Relaxed surfaces of CuVMo3S8 (Pnma)

Miller indices refer to the conventional cell with roughly a = 13.0 Å, b = 6.4 Å, c = 11.1 Å. A slab's termination, or an adsorbate's site, needn't be the most stable one. Unless it was free, the lattice is the bulk crystal's, which may come from another functional.

A (100) slab (4 Cu, 12 Mo, 32 S and 4 V atoms), relaxed in r2SCAN:
52
Lattice="6.408 0 0 0 11.0911 0 0 0 26.7585" pbc="T T F"
Cu 1.602 3.664 7.473
S 1.602 1.774 8.583
S 4.806 1.816 8.562
S 3.233 4.643 8.564
S 6.378 4.643 8.564
S 1.602 7.397 8.585
S 4.806 7.454 8.647
S 3.257 10.102 8.648
S 6.355 10.102 8.648
Mo 3.24 0.905 10.124
Mo 6.372 0.905 10.124
V 1.602 3.706 10.111
Mo 4.806 3.659 10.103
Mo 0.016 6.471 10.132
Mo 3.188 6.471 10.132
Mo 1.602 9.208 10.151
V 4.806 9.22 10.184
S 1.602 1.896 11.599
S 0.037 4.578 11.618
S 3.167 4.578 11.618
S 4.806 1.848 11.676
S 4.806 7.335 11.694
S 1.602 7.367 11.695
S 0.018 10.17 11.695
S 3.186 10.17 11.695
Cu 4.806 9.213 12.976
Cu 1.602 1.878 13.782
S 3.222 0.921 15.064
S 6.39 0.921 15.064
S 4.806 3.724 15.063
S 1.602 3.756 15.065
S 3.241 6.513 15.14
S 6.371 6.513 15.14
S 1.602 9.243 15.083
S 4.806 9.195 15.159
V 1.602 1.871 16.574
Mo 4.806 1.883 16.608
Mo 3.22 4.62 16.626
Mo 6.392 4.62 16.626
V 4.806 7.385 16.647
Mo 0.036 10.186 16.634
Mo 3.168 10.186 16.634
Mo 1.602 7.432 16.655
S 0.053 0.989 18.111
S 3.151 0.989 18.111
S 1.602 3.637 18.112
S 4.806 3.694 18.173
S 0.03 6.448 18.194
S 3.174 6.448 18.194
S 1.602 9.275 18.196
S 4.806 9.317 18.176
Cu 4.806 7.427 19.286

A (211) slab (12 Cu, 36 Mo, 96 S and 12 V atoms), relaxed in r2SCAN with the first 60 atoms held:
156
Lattice="12.8092 0 0 -6.3978 17.0874 0 0 0 27.2448" pbc="T T F"
S 0.724 3.427 11.389
S 10.445 3.41 11.391
S 3.942 3.496 11.389
S 7.208 3.508 11.419
S -4.006 16.413 11.516
S 2.37 16.414 11.495
S 5.593 16.391 11.52
S -0.826 16.507 11.509
S -3.948 11.397 12.142
S -0.731 11.386 12.074
S 2.357 11.385 12.057
S 5.594 11.428 12.149
S 0.829 7.245 12.226
S -2.394 7.266 12.2
S 7.205 7.266 12.223
S 4.025 7.274 12.316
Cu 7.244 12.995 12.279
Mo -0.767 9.018 12.528
Mo 2.4 9.024 12.555
Mo 8.804 9.022 12.553
Mo 5.637 9.05 12.555
Cu 10.443 5.071 12.808
Cu 5.558 3.881 12.946
Mo -5.605 17.014 13.199
Mo -2.438 17.021 13.226
Mo 0.799 17.017 13.201
Mo 3.966 16.989 13.199
S 11.976 1.678 13.438
S 2.363 1.706 13.528
S 8.796 1.685 13.531
Cu 2.359 13.044 13.475
S 5.586 1.685 13.554
S 0.743 14.642 13.612
S 4.009 14.61 13.605
S -2.475 14.653 13.68
S 7.246 14.654 13.697
S -2.38 9.532 14.245
S 0.8 9.626 14.238
S 4.011 9.648 14.234
S 8.793 5.443 14.335
S 7.234 9.625 14.259
S -0.75 5.455 14.365
S 2.468 5.524 14.365
S 5.556 5.542 14.363
V -2.402 7.207 14.605
Mo 0.829 7.259 14.622
Mo 7.234 7.257 14.62
V 4.002 7.282 14.669
V 2.396 15.153 15.304
V -4.009 15.229 15.369
Mo -0.836 15.179 15.353
Mo 5.569 15.176 15.351
S 0.842 16.894 15.61
S 3.929 16.911 15.608
S -5.662 16.98 15.609
S -2.395 16.992 15.639
S -0.836 12.81 15.714
S 2.387 12.787 15.739
S 5.597 12.81 15.736
S -4.032 12.903 15.728
S 2.503 14.276 7.016
S 2.31 2.793 7.365
S 8.83 2.907 7.402
S -3.912 14.814 7.469
S -0.78 14.873 7.578
S 5.573 14.919 7.63
S 5.556 4.283 7.684
S -2.398 11.173 7.935
S 0.782 11.243 7.918
S -0.804 4.854 8.049
S 4.078 11.065 7.964
S 7.23 11.341 8.059
Cu -2.395 16.234 8.308
Mo 2.567 12.797 8.517
Cu 0.835 9.125 8.565
Mo -0.909 12.928 8.578
Mo 5.451 12.93 8.571
Mo -3.824 12.952 8.601
Mo 0.721 3.454 9.045
Mo 3.824 3.479 8.965
Mo 7.271 3.507 9.011
Mo 10.451 3.477 9.04
S 8.833 5.303 9.188
Cu 5.566 16.51 9.155
S 2.316 5.211 9.293
S 0.756 1.089 9.389
S 4.035 1.111 9.442
S 10.4 1.117 9.398
S 7.127 1.187 9.452
S -0.806 9.115 10.071
S 2.451 9.119 10.103
S 5.693 9.188 10.117
S 8.752 9.222 10.054
S 7.21 13.448 10.138
S 0.84 13.277 10.17
S 3.973 13.375 10.305
Mo -2.37 10.921 10.402
V 0.801 10.897 10.432
Mo 4.046 10.909 10.422
S -2.346 13.38 10.353
V 7.206 10.946 10.471
Cu 8.795 6.969 10.571
Mo 2.364 1.666 11.141
V 5.584 1.749 11.135
Mo 8.776 1.673 11.147
V 11.994 1.665 11.082
S 0.771 3.559 16.307
S 4.037 3.599 16.289
S 7.152 3.571 16.282
S 10.45 3.553 16.305
S -0.847 7.728 16.302
S 8.875 7.736 16.314
S 2.383 7.772 16.4
S 5.649 7.774 16.382
Cu 4.016 9.37 16.509
Mo 8.824 5.344 16.713
Mo 2.411 5.365 16.739
Mo -0.808 5.358 16.756
Mo 5.592 5.385 16.75
Cu 7.631 1.451 17.008
Cu 2.365 0.317 17.224
Cu -0.91 9.616 17.339
Mo 0.772 13.377 17.423
Mo 3.997 13.37 17.436
Mo 7.163 13.445 17.426
Mo -2.419 13.397 17.45
S 7.161 11.062 17.689
S 2.392 15.136 17.657
S 5.526 15.181 17.744
S 0.841 10.915 17.764
S -4.002 15.182 17.754
S -0.809 15.161 17.754
S -2.516 10.993 17.926
S 4.06 10.941 18.045
V 0.719 3.59 18.521
V 7.137 3.609 18.548
S 0.818 5.815 18.533
S 7.249 5.841 18.498
S 3.987 5.865 18.519
S 10.389 5.853 18.51
Mo 4.108 3.572 18.585
Mo 10.498 3.562 18.59
S 2.39 1.985 18.681
S 8.753 1.995 18.87
V -0.729 11.799 19.285
V 5.875 11.689 19.446
Mo -4.265 11.682 19.471
Mo 2.216 11.573 19.552
S 7.144 13.534 19.825
S 4.033 13.186 19.913
S -2.448 13.267 19.903
S 0.792 13.413 19.888
S -0.721 2.964 20.11
S 5.687 3.118 20.162
S 7.169 10.465 20.875
S 2.045 10.222 21.18

A (211) slab (12 Cu, 36 Mo, 96 S and 12 V atoms), relaxed in r2SCAN with the first 60 atoms held:
156
Lattice="12.8092 0 0 -6.3978 17.0874 0 0 0 27.2448" pbc="T T F"
S 0.724 3.427 11.389
S 10.445 3.41 11.391
S 3.942 3.496 11.389
S 7.208 3.508 11.419
S -4.006 16.413 11.516
S 2.37 16.414 11.495
S 5.593 16.391 11.52
S -0.826 16.507 11.509
S -3.948 11.397 12.142
S -0.731 11.386 12.074
S 2.357 11.385 12.057
S 5.594 11.428 12.149
S 0.829 7.245 12.226
S -2.394 7.266 12.2
S 7.205 7.266 12.223
S 4.025 7.274 12.316
Cu 7.244 12.995 12.279
Mo -0.767 9.018 12.528
Mo 2.4 9.024 12.555
Mo 8.804 9.022 12.553
Mo 5.637 9.05 12.555
Cu 10.443 5.071 12.808
Cu 5.558 3.881 12.946
Mo -5.605 17.014 13.199
Mo -2.438 17.021 13.226
Mo 0.799 17.017 13.201
Mo 3.966 16.989 13.199
S 11.976 1.678 13.438
S 2.363 1.706 13.528
S 8.796 1.685 13.531
Cu 2.359 13.044 13.475
S 5.586 1.685 13.554
S 0.743 14.642 13.612
S 4.009 14.61 13.605
S -2.475 14.653 13.68
S 7.246 14.654 13.697
S -2.38 9.532 14.245
S 0.8 9.626 14.238
S 4.011 9.648 14.234
S 8.793 5.443 14.335
S 7.234 9.625 14.259
S -0.75 5.455 14.365
S 2.468 5.524 14.365
S 5.556 5.542 14.363
V -2.402 7.207 14.605
Mo 0.829 7.259 14.622
Mo 7.234 7.257 14.62
V 4.002 7.282 14.669
V 2.396 15.153 15.304
V -4.009 15.229 15.369
Mo -0.836 15.179 15.353
Mo 5.569 15.176 15.351
S 0.842 16.894 15.61
S 3.929 16.911 15.608
S -5.662 16.98 15.609
S -2.395 16.992 15.639
S -0.836 12.81 15.714
S 2.387 12.787 15.739
S 5.597 12.81 15.736
S -4.032 12.903 15.728
S 2.504 14.277 7.017
S 2.325 2.812 7.356
S 8.82 2.929 7.393
S -3.912 14.815 7.469
S 5.559 4.253 7.648
S -0.781 14.87 7.576
S 5.571 14.93 7.648
S -2.398 11.174 7.934
S 0.782 11.241 7.92
S 4.078 11.066 7.964
S 7.23 11.345 8.059
S -0.803 4.955 8.233
Cu -2.392 16.233 8.308
Mo 2.566 12.797 8.516
Cu 0.834 9.121 8.566
Mo -0.909 12.928 8.578
Mo 5.451 12.934 8.572
Mo -3.824 12.954 8.601
Mo 0.766 3.485 9.036
Mo 3.848 3.478 8.966
Mo 7.254 3.506 9.01
Mo 10.414 3.502 9.031
S 8.806 5.313 9.188
Cu 5.568 16.531 9.161
S 2.35 5.226 9.307
S 0.757 1.109 9.391
S 4.034 1.11 9.443
S 10.4 1.134 9.401
S 7.128 1.185 9.453
S -0.806 9.116 10.072
S 2.451 9.121 10.103
S 5.693 9.19 10.117
S 8.752 9.226 10.053
S 7.21 13.449 10.139
S 0.84 13.277 10.17
S 3.972 13.376 10.305
Mo -2.37 10.923 10.403
V 0.801 10.897 10.431
Mo 4.046 10.91 10.423
S -2.345 13.382 10.353
V 7.207 10.948 10.47
Cu 8.793 6.976 10.573
Mo 2.364 1.667 11.142
V 5.585 1.749 11.136
Mo 8.776 1.674 11.147
V 11.996 1.666 11.084
S 0.771 3.562 16.311
S 4.034 3.599 16.29
S 7.152 3.57 16.287
S 10.449 3.554 16.306
S -0.847 7.726 16.301
S 8.875 7.737 16.313
S 2.383 7.773 16.4
S 5.649 7.772 16.382
Cu 4.018 9.368 16.509
Mo 8.825 5.345 16.711
Mo 2.41 5.367 16.737
Mo -0.807 5.357 16.757
Mo 5.592 5.383 16.751
Cu 7.636 1.452 17.007
Cu 2.364 0.317 17.222
Cu -0.911 9.613 17.341
Mo -2.419 13.395 17.45
Mo 0.771 13.375 17.424
Mo 3.997 13.369 17.436
Mo 7.163 13.442 17.428
S 7.161 11.058 17.688
S 2.392 15.135 17.656
S 5.526 15.18 17.744
S 0.844 10.909 17.762
S -4.002 15.18 17.754
S -0.81 15.159 17.754
S -2.514 10.99 17.93
S 4.06 10.94 18.043
V 0.733 3.592 18.527
S 0.82 5.819 18.532
S 7.251 5.842 18.498
S 3.986 5.863 18.519
S 10.387 5.851 18.509
Mo 4.099 3.569 18.584
V 7.156 3.61 18.552
Mo 10.481 3.558 18.591
S 2.385 1.977 18.688
S 8.752 1.981 18.876
V -0.719 11.802 19.28
V 5.873 11.691 19.442
Mo -4.271 11.678 19.473
Mo 2.216 11.573 19.551
S 7.145 13.535 19.826
S 4.033 13.185 19.913
S -2.449 13.261 19.906
S 0.795 13.415 19.891
S -0.724 3.002 20.115
S 5.688 3.123 20.154
S 7.164 10.463 20.874
S 2.056 10.217 21.175

A (101) slab (8 Cu, 24 Mo, 64 S and 8 V atoms), relaxed in r2SCAN:
104
Lattice="6.408 0 0 0 17.0836 0 0 0 30.9605" pbc="T T F"
S 1.602 14.164 6.363
S 4.806 13.682 7.027
S 4.806 6.479 7.314
S 3.258 0.13 7.431
S 6.354 0.13 7.431
Mo 1.602 15.581 7.916
V 4.806 15.533 8.049
S 1.602 6.05 8.593
Mo 3.449 7.577 8.826
Mo 6.163 7.577 8.826
S 3.245 9.847 8.845
S 6.367 9.847 8.845
Cu 4.806 13.277 9.257
S 1.602 2.12 9.517
S 4.806 2.167 9.516
S 0.022 15.027 9.654
S 3.182 15.027 9.654
Mo 3.248 0.389 9.894
Mo 6.364 0.389 9.894
Cu 1.602 4.353 10.002
Mo 1.602 9.426 10.624
V 4.806 9.421 10.629
S 1.602 11.833 10.837
S 4.806 11.763 10.837
S 0.009 7.616 11.092
S 3.195 7.616 11.092
S 4.806 16.938 11.626
S 1.602 17.036 11.585
S 3.206 4.018 11.668
S 6.406 4.018 11.668
Mo 4.806 2.223 11.93
V 1.602 2.261 11.942
Mo 0.031 11.367 12.593
Mo 3.173 11.367 12.593
Cu 4.806 7.449 12.653
S 1.602 9.607 13.006
S 4.806 9.667 13.021
S 3.227 13.751 12.97
S 6.385 13.751 12.97
Cu 1.602 15.346 12.956
S 0.045 1.65 13.595
S 3.159 1.65 13.595
S 1.602 5.779 13.845
S 4.806 5.732 13.961
Mo 0.036 3.985 14.096
Mo 3.168 3.985 14.096
V 1.602 13.21 14.659
Mo 4.806 13.203 14.716
S 0.051 11.479 14.994
S 3.153 11.479 14.994
S 1.602 15.57 15.207
S 4.806 15.565 15.162
S 4.806 3.35 15.754
S 1.602 3.355 15.799
S 3.255 7.44 15.967
S 6.357 7.44 15.967
Mo 1.602 5.716 16.245
V 4.806 5.71 16.302
Mo 3.24 14.934 16.865
Mo 6.372 14.934 16.865
S 1.602 13.187 16.999
S 4.806 13.141 17.116
S 3.249 0.186 17.365
S 6.363 0.186 17.365
S 1.602 9.253 17.939
Cu 4.806 3.573 18.005
S 0.023 5.169 17.991
S 3.181 5.169 17.991
S 4.806 9.312 17.954
Cu 1.602 11.47 18.308
Mo 3.235 7.553 18.368
Mo 6.377 7.553 18.368
Mo 1.602 16.696 19.031
V 4.806 16.658 19.018
S 1.602 1.982 19.335
S 0.002 14.901 19.293
S 3.202 14.901 19.293
S 4.806 1.884 19.375
S 3.213 11.304 19.869
S 6.399 11.304 19.869
S 4.806 7.086 20.123
S 1.602 7.157 20.124
V 1.602 9.498 20.332
Mo 4.806 9.494 20.336
Cu 4.806 14.567 20.959
Mo 0.044 1.447 21.067
Mo 3.16 1.447 21.067
S 3.226 3.892 21.307
S 6.386 3.892 21.307
S 1.602 16.752 21.444
S 4.806 16.8 21.443
Cu 1.602 5.643 21.703
S 0.041 9.072 22.115
S 3.163 9.072 22.115
Mo 0.245 11.343 22.134
Mo 2.959 11.343 22.134
S 4.806 12.869 22.367
V 1.602 3.387 22.911
Mo 4.806 3.339 23.045
S 0.054 1.706 23.529
S 3.15 1.706 23.529
S 1.602 12.441 23.646
S 1.602 5.238 23.934
S 4.806 4.756 24.597

A (111) slab (12 Cu, 36 Mo, 96 S and 12 V atoms), relaxed in r2SCAN with the first 69 atoms held:
156
Lattice="12.8092 0 0 3.2057 14.1287 0 0 0 29.9637" pbc="T T F"
S 5.569 8.412 11.584
S 8.792 8.399 11.616
S 12.002 8.393 11.594
Mo 3.998 6.615 11.801
Mo 7.165 6.629 11.826
Mo 10.403 6.618 11.803
Mo 13.57 6.591 11.809
Cu 4.039 2.504 12.124
S 8.873 0.908 12.409
S 11.961 0.901 12.393
S 5.655 0.939 12.471
S 2.389 0.971 12.468
S 13.613 4.442 12.907
S 10.346 4.474 12.904
S 4.04 4.512 12.982
S 7.128 4.505 12.966
Cu 11.963 2.909 13.251
Mo 12.042 12.912 13.549
Mo 8.804 12.923 13.572
Mo 15.209 12.927 13.574
Mo 5.637 12.951 13.566
S 7.205 11.149 13.781
S 10.415 11.143 13.759
S 13.638 11.13 13.791
S 4.025 11.184 13.868
S 10.445 7.22 14.139
S 13.533 7.236 14.132
S 3.942 7.302 14.112
S 7.208 7.323 14.137
Mo 2.363 5.504 14.404
Mo 8.767 5.507 14.406
V 11.999 5.468 14.367
V 5.595 5.559 14.406
Cu 10.443 9.229 14.995
S 10.429 13.916 15.034
S 4.011 14.023 14.989
S 7.234 14.009 15.02
S 13.609 14.003 14.999
S 5.572 3.447 15.443
S 11.991 3.34 15.489
S 2.392 3.36 15.478
S 8.767 3.354 15.457
Cu 5.558 8.134 15.482
V 10.407 11.804 16.072
V 4.002 11.895 16.111
Mo 7.234 11.856 16.072
Mo 13.638 11.859 16.073
S 8.793 10.04 16.341
S 2.468 10.126 16.346
S 5.556 10.143 16.339
S 12.06 10.061 16.366
S 11.976 6.178 16.61
S 2.363 6.233 16.687
S 5.586 6.22 16.719
S 8.796 6.214 16.697
Mo 7.197 4.439 16.905
Mo 10.364 4.412 16.912
Mo 13.602 4.436 16.904
Mo 3.96 4.451 16.929
Cu 0.833 0.325 17.227
S 8.873 12.858 17.512
S 11.961 12.851 17.495
S 5.655 12.888 17.573
S 15.198 12.921 17.571
S 7.141 2.296 18.007
S 10.407 2.263 18.009
S 0.835 2.333 18.085
S 3.923 2.326 18.068
Cu 8.757 0.73 18.354
S 7.321 1.947 6.923
S 2.157 2.957 7.101
S 3.929 6.586 7.776
S 13.59 6.7 7.772
S 7.186 6.832 7.855
S 10.36 6.817 7.871
Cu 2.306 4.991 8.026
Mo 8.663 1.032 8.611
Mo 5.9 1.124 8.592
Mo 2.269 1.313 8.579
S 4.076 13.511 8.573
S 13.626 13.48 8.579
S 7.231 13.705 8.604
Mo 12.071 1.102 8.654
S 10.407 13.305 8.72
S 3.963 9.306 8.871
S 13.61 9.42 8.871
S 7.177 9.517 8.963
S 10.375 9.536 8.989
V 2.378 7.628 9.212
Mo 5.569 7.675 9.297
Mo 11.968 7.695 9.298
V 8.775 7.835 9.291
Cu 13.659 11.437 9.776
S 4.107 2.221 9.872
S 10.358 2.06 9.96
S 0.765 2.215 10.102
S 7.28 2.155 10.154
S 11.977 5.551 10.344
S 8.771 5.68 10.287
S 2.382 5.541 10.362
S 5.591 5.545 10.365
Cu 8.758 10.317 10.355
Mo 10.443 14.042 10.99
V 13.605 14.019 10.964
Mo 4.038 14.086 10.962
V 7.194 14.122 11
S 12.037 12.241 11.221
S 8.725 12.343 11.212
S 15.259 12.276 11.217
S 5.675 12.353 11.203
S 2.37 8.359 11.457
Mo 15.229 10.727 18.645
Mo 5.587 10.75 18.675
Mo 8.848 10.725 18.662
Mo 12.014 10.713 18.656
S 4.018 8.929 18.803
S 10.401 8.911 18.83
S 13.621 8.904 18.762
S 7.204 8.975 18.943
S 7.274 5.101 19.219
S 10.309 5.147 19.222
S 4.104 5.294 19.223
S 13.459 5.259 19.195
Mo 5.682 3.347 19.419
V 8.8 3.336 19.439
Mo 11.837 3.357 19.418
V 2.412 3.656 19.358
Cu 6.727 7.038 19.911
S 3.948 11.767 20.133
S 13.622 11.628 20.217
S 7.228 11.735 20.162
S 10.436 11.719 20.192
S 5.86 0.886 20.301
S 11.698 0.909 20.316
Cu 2.368 5.961 20.67
Mo 0.987 2.194 20.785
Mo 3.758 2.167 20.783
S 2.358 0.321 20.92
V 13.531 9.409 20.96
Mo 3.956 9.577 21.042
Mo 10.455 9.52 21.101
V 6.98 9.701 21.222
S 11.978 7.787 21.274
Mo 7.455 2.105 21.452
Mo 10.122 2.128 21.484
S 5.56 7.838 21.517
S 2.344 7.968 21.623
S 2.384 3.827 21.724
S 8.779 4.036 21.715
S 5.547 3.542 21.827
S 12.022 3.579 21.827
Cu 12.113 12.512 22.162
S 8.796 0.472 22.455
S 8.702 9.153 22.518
S 12.09 10.414 22.616
S 5.459 10.623 22.562

A (312) slab (16 Cu, 48 Mo, 128 S and 16 V atoms), relaxed in r2SCAN:
208
Lattice="16.9487 0 0 -2.4125 18.0856 0 0 0 26.7848" pbc="T T F"
S 9.306 2.824 6.937
S 14.27 4.208 7.097
S 14.242 11.808 7.197
S 3.589 1.389 7.39
S 0.689 10.493 7.36
S 3.148 13.187 7.373
S 6.611 4.793 7.536
S -0.346 14.469 7.477
S 0.817 3.838 7.62
S 9.061 10.325 7.674
S 10.489 13.542 7.836
Cu 0.108 8.446 7.947
S 6.663 0.82 7.989
Mo -0.642 12.344 7.957
S 15.008 0.841 8.091
Mo 8.406 12.474 8.123
V 7.459 2.947 8.169
Mo 15.679 3.051 8.157
S 3.682 9.593 8.291
S 12.066 9.642 8.337
Mo 2.485 11.618 8.629
S 6.221 13.056 8.714
Mo 1.955 2.216 8.772
V 10.759 11.489 8.827
S 7.349 17.977 8.816
S -1.275 18.06 8.846
Mo 10.172 2.163 8.899
Cu -0.106 16.103 8.889
S 15.106 8.738 9.016
S 6.597 8.828 9.134
Mo 13.999 10.805 9.225
S 12.05 3.424 9.302
Mo 5.395 10.89 9.325
Mo 4.839 1.514 9.432
S 3.648 3.553 9.626
S 1.782 17.26 9.585
S 10.328 17.41 9.596
V 13.341 1.551 9.67
Cu 6.978 5.048 9.686
S 1.248 7.969 9.793
S 9.7 7.992 9.805
V -0.027 10.065 9.934
Mo 8.483 10.062 10.016
S 0.556 12.356 9.952
Mo 7.903 0.713 10.143
Mo 16.298 0.82 10.218
Cu 11.023 13.669 10.199
S 6.728 2.834 10.347
S 9.092 12.359 10.278
Cu 6.099 14.579 10.328
S 4.842 16.479 10.284
S 13.29 16.581 10.345
S 15.106 2.99 10.377
S 12.715 7.227 10.505
S 4.278 7.261 10.58
Mo 3.054 9.328 10.646
S 12.254 11.692 10.628
Mo 11.524 9.307 10.686
S 3.627 11.716 10.67
Cu 12.115 5.047 10.787
V 2.392 0.002 10.939
Mo 10.894 0.041 10.958
S 1.188 2.127 11.018
S 9.598 2.098 11.138
S -0.641 15.79 11.112
S 7.925 15.775 11.071
S 15.751 6.44 11.263
S 7.189 6.544 11.269
S 6.638 10.92 11.318
S 15.205 10.86 11.277
Mo 14.551 8.52 11.388
V 6.024 8.591 11.415
Mo 3.008 17.269 11.661
Mo 11.5 17.433 11.704
S 4.263 1.279 11.753
S 2.399 14.969 11.807
S 12.698 1.418 11.852
S 1.169 10.089 11.914
S 10.951 15.103 11.877
S 10.277 5.676 12.004
S 1.807 5.712 12.123
Mo 0.589 7.775 12.138
Mo 9.107 7.774 12.118
S 9.732 10.07 12.085
V 6.071 16.553 12.384
Mo 14.492 16.663 12.434
S 7.281 0.474 12.451
S 15.732 0.671 12.544
S 5.468 14.253 12.552
S 13.85 14.356 12.611
S 4.815 4.985 12.79
S 13.335 4.957 12.756
V 12.1 7.014 12.835
S 12.723 9.279 12.756
S 4.189 9.389 12.755
Cu 2.437 2.003 12.874
Mo 3.634 7.065 12.912
Mo 0.634 15.866 13.161
Mo 9.061 15.856 13.194
S 8.472 13.541 13.33
S -0.039 13.574 13.314
S -0.595 17.931 13.271
S 7.797 17.891 13.253
Cu 6.045 10.48 13.423
Cu 1.213 11.692 13.362
S 7.853 4.241 13.514
S -0.539 4.282 13.532
S 7.297 8.598 13.471
S 15.735 8.632 13.455
Mo 6.623 6.306 13.623
Mo 15.146 6.317 13.59
Cu 7.234 2.084 13.911
Mo 3.624 15.108 13.873
S 3.069 12.784 14.03
S 11.484 12.894 14.028
V 12.106 15.159 13.95
S 2.443 17.188 13.995
S 10.872 17.215 14.029
S 10.887 3.416 14.241
S 10.357 7.817 14.174
S 1.79 7.92 14.233
S 2.389 3.612 14.333
Mo 9.715 5.51 14.351
V 1.187 5.62 14.401
Mo 6.669 14.398 14.647
S 14.475 12.102 14.7
Mo -1.849 14.399 14.666
S 5.451 16.46 14.662
S 13.93 16.497 14.781
S 13.922 2.669 14.933
S 13.256 7.07 14.907
S 6.089 12.083 14.871
S 5.407 2.808 15.032
S 4.858 7.204 14.978
Mo 12.707 4.739 15.08
Mo 4.25 4.904 15.124
V 1.234 13.582 15.37
Mo 9.656 13.652 15.397
S 0.62 11.252 15.467
S 9.002 11.313 15.508
S 0.069 15.629 15.516
S 8.455 15.733 15.522
S 0.072 1.989 15.646
S -0.667 6.398 15.714
S 7.899 6.382 15.673
S 8.483 1.96 15.767
Mo 15.725 4.045 15.826
V 7.279 4.085 15.846
Cu 12.092 17.125 15.998
S 3.631 10.457 16.115
Mo 4.204 12.845 16.139
Mo 12.682 12.866 16.099
S 11.953 10.48 16.157
S 2.98 14.911 16.205
S 11.491 14.945 16.28
S 11.513 1.097 16.408
S 2.943 1.253 16.438
S 10.916 5.592 16.439
S 2.416 5.694 16.501
Cu 1.159 7.594 16.456
S 15.115 9.813 16.507
Mo 10.321 3.267 16.567
Mo 1.767 3.374 16.641
Cu 13.184 8.503 16.586
S 6.702 9.817 16.833
Mo -1.225 12.11 16.769
V 7.285 12.107 16.851
S 6.01 14.204 16.992
S 14.507 14.181 16.98
V 13.278 2.536 17.114
Cu 0.28 17.125 17.099
S 6.022 0.534 17.158
S 13.878 4.762 17.189
S 5.476 4.913 17.199
Mo 4.832 2.573 17.353
S 14.569 0.663 17.483
Mo 1.863 11.282 17.46
Mo 10.208 11.367 17.56
S 0.661 13.344 17.651
S 9.1 13.434 17.768
Mo 16.447 1.924 17.886
S 8.533 4.112 17.939
Cu 7.364 6.069 17.895
Mo 7.715 1.871 18.013
S -0.091 4.195 17.969
V 13.448 10.684 17.958
S 1.036 9.117 18.071
Mo 4.773 10.555 18.155
S 12.141 12.531 18.448
S 3.576 12.579 18.494
Mo 10.94 1.036 18.627
V 2.212 1.14 18.616
S 11.611 3.246 18.693
Mo -1.148 9.699 18.662
S 3.008 3.267 18.796
Mo 7.9 9.829 18.828
Cu 7.15 13.727 18.838
S 13.718 8.631 18.949
S 15.146 11.848 19.11
S 8.853 0.249 19.165
S 0.647 17.38 19.249
S 7.604 7.704 19.308
S 6.082 2.697 19.395
S 4.11 8.986 19.412
S 6.569 11.679 19.425
S 9.965 10.365 19.588
S 9.937 17.964 19.688
S 0.364 1.263 19.848
